Relaxed surfaces of La2AlGe2 (Immm)

Miller indices refer to the conventional cell with roughly a = 9.4 Å, b = 5.9 Å, c = 4.3 Å. A slab's termination, or an adsorbate's site, needn't be the most stable one. Unless it was free, the lattice is the bulk crystal's, which may come from another functional.

A (121) slab with N added as an adsorbate (Al3Ge6La6N), relaxed in RPBE with the first 8 atoms held:
16
Lattice="6.0572 0 0 0.1786 8.6414 0 0 0 21.497" pbc="T T F"
La 3.018 0.155 6.666
Ge 3.136 5.547 6.999
Ge 6.048 1.041 7.11
Al 1.658 3.152 7.455
La 0.196 6.446 7.546
La 4.517 3.333 8.896
Ge 4.707 0.066 9.245
Al 3.138 6.534 9.498
Ge 1.344 4.487 9.661
La 1.655 1.175 10.211
N 3.364 2.426 11.248
La 6.084 6.687 11.487
Al 4.651 1.136 11.624
Ge 0.101 3.583 11.779
Ge 3.157 7.501 11.993
La 3.082 4.196 12.43
